Relaxed surfaces of ScHo3Li4Te8 (R-3m)

Miller indices refer to the conventional cell with roughly a = 8.5 Å, c = 20.9 Å. A slab's termination, or an adsorbate's site, needn't be the most stable one. Unless it was free, the lattice is the bulk crystal's, which may come from another functional.

A (0001) slab (6 Ho, 8 Li, 2 Sc and 16 Te atoms), relaxed in r2SCAN+rVV10 with the first 12 atoms held:
32
Lattice="8.5252 0 0 -4.2626 7.3831 0 0 0 29.3076" pbc="T T F"
Te 0 0 12.945
Te 4.263 0.064 12.906
Te 2.187 3.66 12.906
Te 6.339 3.66 12.906
Li 2.131 1.231 14.654
Li 6.394 1.231 14.654
Li 0 4.922 14.654
Li 4.263 4.922 14.654
Te 0 2.397 16.402
Te 4.263 2.461 16.363
Te -2.187 6.185 16.402
Te 2.187 6.185 16.402
Li 0 7.34 8.41
Li 4.263 7.328 8.497
Te 2.171 1.296 9.391
Te 6.354 1.296 9.391
Te 4.263 4.821 9.428
Te 0 4.881 9.374
Ho -2.125 6.134 11.146
Ho 2.125 6.134 11.146
Ho 0 2.48 11.18
Sc 4.263 2.492 11.177
Ho 2.129 3.678 18.121
Ho 6.397 3.678 18.121
Sc 0 0.024 18.177
Ho 4.263 0.016 18.164
Te 2.064 1.242 19.875
Te 6.461 1.242 19.875
Te 4.263 4.944 19.907
Te 0 4.884 19.971
Li -2.133 6.201 20.898
Li 2.133 6.201 20.898

A (11-20) slab (9 Ho, 12 Li, 3 Sc and 24 Te atoms), relaxed in r2SCAN+rVV10 with the first 24 atoms held:
48
Lattice="8.544 0 0 0.0375 12.0697 0 0 0 28.1278" pbc="T T F"
Li 2.145 3.017 11.933
Ho 6.417 3.017 11.933
Te 2.175 6.01 11.877
Te 6.407 6.06 11.877
Ho 2.164 9.052 11.933
Li 6.436 9.052 11.933
Te 2.116 0.025 11.988
Te 6.466 12.045 11.988
Sc 0 0 14.064
Li 4.272 0 14.064
Te 0.045 2.964 14.064
Te 4.251 2.996 14.064
Li 0.019 6.035 14.064
Ho 4.291 6.035 14.064
Te 4.33 9.074 14.064
Te 8.537 9.106 14.064
Te 2.116 0.025 16.14
Te 6.466 12.045 16.14
Li 2.145 3.017 16.195
Ho 6.417 3.017 16.195
Ho 2.164 9.052 16.195
Li 6.436 9.052 16.195
Te 2.175 6.01 16.251
Te 6.407 6.06 16.251
Te 2.907 5.572 7.441
Ho 5.376 3.928 7.658
Te 6.712 6.345 8.003
Li 1.833 3.591 8.77
Li 0.724 6.596 9.045
Te 7.891 2.596 9.064
Te 0.132 9.186 9.676
Sc 4.442 6.525 9.79
Te 4.34 9.246 9.824
Te 4.079 2.673 9.966
Ho 8.571 11.954 10.036
Li 4.33 11.92 10.215
Li 4.33 11.92 17.913
Ho 8.571 11.954 18.092
Te 4.079 2.673 18.162
Sc 4.442 6.525 18.338
Te 4.34 9.246 18.304
Te 0.132 9.186 18.452
Te 7.891 2.596 19.064
Li 0.724 6.596 19.082
Li 1.833 3.591 19.357
Te 6.712 6.345 20.125
Ho 5.376 3.928 20.47
Te 2.907 5.572 20.687

A (01-12) slab (6 Ho, 8 Li, 2 Sc and 16 Te atoms), relaxed in r2SCAN+rVV10 with the first 16 atoms held:
32
Lattice="8.5252 0 0 0 8.544 0 0 0 24.4707" pbc="T T F"
Ho 2.131 2.164 10.712
Ho 6.394 2.164 10.712
Te 0 4.33 10.734
Te 4.263 4.335 10.659
Li 2.131 6.436 10.712
Li 6.394 6.436 10.712
Te 4.263 8.542 10.691
Te 0 8.537 10.766
Sc 0 0.038 13.73
Ho 4.263 0.038 13.73
Li 0 4.31 13.73
Li 4.263 4.31 13.73
Te 2.076 6.466 13.705
Te 6.449 6.466 13.705
Te 2.076 2.153 13.755
Te 6.449 2.153 13.755
Te 2.198 6.357 7.524
Te 6.327 6.357 7.524
Te 2.196 2.235 7.643
Te 6.329 2.235 7.643
Ho 0 4.353 7.809
Li 4.263 8.447 7.791
Sc 4.263 4.365 7.867
Li 0 8.31 7.86
Li 2.117 2.327 16.624
Li 6.408 2.327 16.624
Ho 2.127 6.383 16.616
Ho 6.398 6.383 16.616
Te 0 0.04 16.68
Te 4.263 0.008 16.826
Te 4.263 4.31 16.829
Te 0 4.338 17.029

A (01-15) slab (9 Ho, 12 Li, 3 Sc and 24 Te atoms), relaxed in r2SCAN+rVV10 with the first 20 atoms held:
48
Lattice="8.5252 0 0 4.2626 14.1488 0 0 0 26.319" pbc="T T F"
Te 8.525 1.39 11.295
Te 6.449 8.438 11.314
Te 10.601 8.438 11.314
Te 4.263 1.353 11.36
Li 2.131 3.267 12.239
Li 6.394 3.267 12.239
Ho 4.263 10.342 12.239
Sc 8.525 10.342 12.239
Te 8.525 5.181 13.118
Te 4.263 5.144 13.184
Te 6.449 12.245 13.164
Te 10.601 12.245 13.164
Li 4.263 0.057 14.061
Li 8.525 0.057 14.061
Ho 6.394 7.131 14.061
Ho 10.657 7.131 14.061
Te 8.525 9.118 14.939
Te 2.187 2.017 14.959
Te 6.339 2.017 14.959
Te 4.263 9.081 15.005
Te 2.055 0.885 7.68
Te 6.471 0.885 7.68
Ho 4.263 2.646 8.713
Sc 8.525 2.624 8.766
Li 6.392 10.021 9.154
Li 10.659 10.021 9.154
Te 2.069 4.63 9.297
Te 6.457 4.63 9.297
Te 4.263 11.615 9.418
Te 8.525 11.585 9.509
Ho 6.392 13.626 10.298
Ho 10.659 13.626 10.298
Li 4.263 5.905 10.473
Li 8.525 6.093 10.463
Li 6.435 11.421 15.845
Li 10.616 11.421 15.845
Sc 4.263 3.842 15.994
Ho 8.525 3.858 16
Te 2.168 5.815 16.854
Te 6.357 5.815 16.854
Te 4.263 12.844 16.877
Li 4.263 7.439 17.135
Li 8.525 7.409 17.058
Te 8.525 12.766 17.139
Ho 2.135 0.705 17.578
Ho 6.391 0.705 17.578
Te 4.263 2.617 18.537
Te 8.525 2.504 18.669

A (0001) slab (9 Ho, 12 Li, 3 Sc and 24 Te atoms), relaxed in r2SCAN+rVV10 with the first 20 atoms held:
48
Lattice="8.5252 0 0 -4.2626 7.3831 0 0 0 36.2914" pbc="T T F"
Li 2.131 1.231 14.654
Li 6.394 1.231 14.654
Li 0 4.922 14.654
Li 4.263 4.922 14.654
Te 0 2.397 16.402
Te 4.263 2.461 16.363
Te -2.187 6.185 16.402
Te 2.187 6.185 16.402
Sc 0 0 18.146
Ho 4.263 0 18.146
Ho -2.131 3.692 18.146
Ho 2.131 3.692 18.146
Te 2.076 1.199 19.89
Te 6.449 1.199 19.89
Te 0 4.922 19.929
Te 4.263 4.986 19.89
Li 0 2.461 21.638
Li 4.263 2.461 21.638
Li -2.131 6.153 21.638
Li 2.131 6.153 21.638
Li 0 7.34 8.416
Li 4.263 7.328 8.502
Te 2.17 1.293 9.398
Te 6.355 1.293 9.398
Te 4.263 4.822 9.433
Te 0 4.882 9.38
Ho 0 2.483 11.185
Sc 4.263 2.494 11.178
Ho -2.125 6.129 11.156
Ho 2.125 6.129 11.156
Te 0 0.008 12.942
Te 4.263 0.078 12.902
Te 2.19 3.648 12.921
Te 6.335 3.648 12.921
Te 0 0.008 23.335
Te -2.081 3.716 23.387
Te 2.081 3.716 23.387
Te 0 7.328 23.367
Ho 2.135 1.214 25.101
Ho 6.39 1.214 25.101
Sc 0 4.948 25.15
Ho 4.263 4.942 25.142
Te 4.263 2.424 26.949
Te 0 2.484 26.881
Te -2.062 6.162 26.854
Te 2.062 6.162 26.854
Li -2.129 3.739 27.877
Li 2.129 3.739 27.877
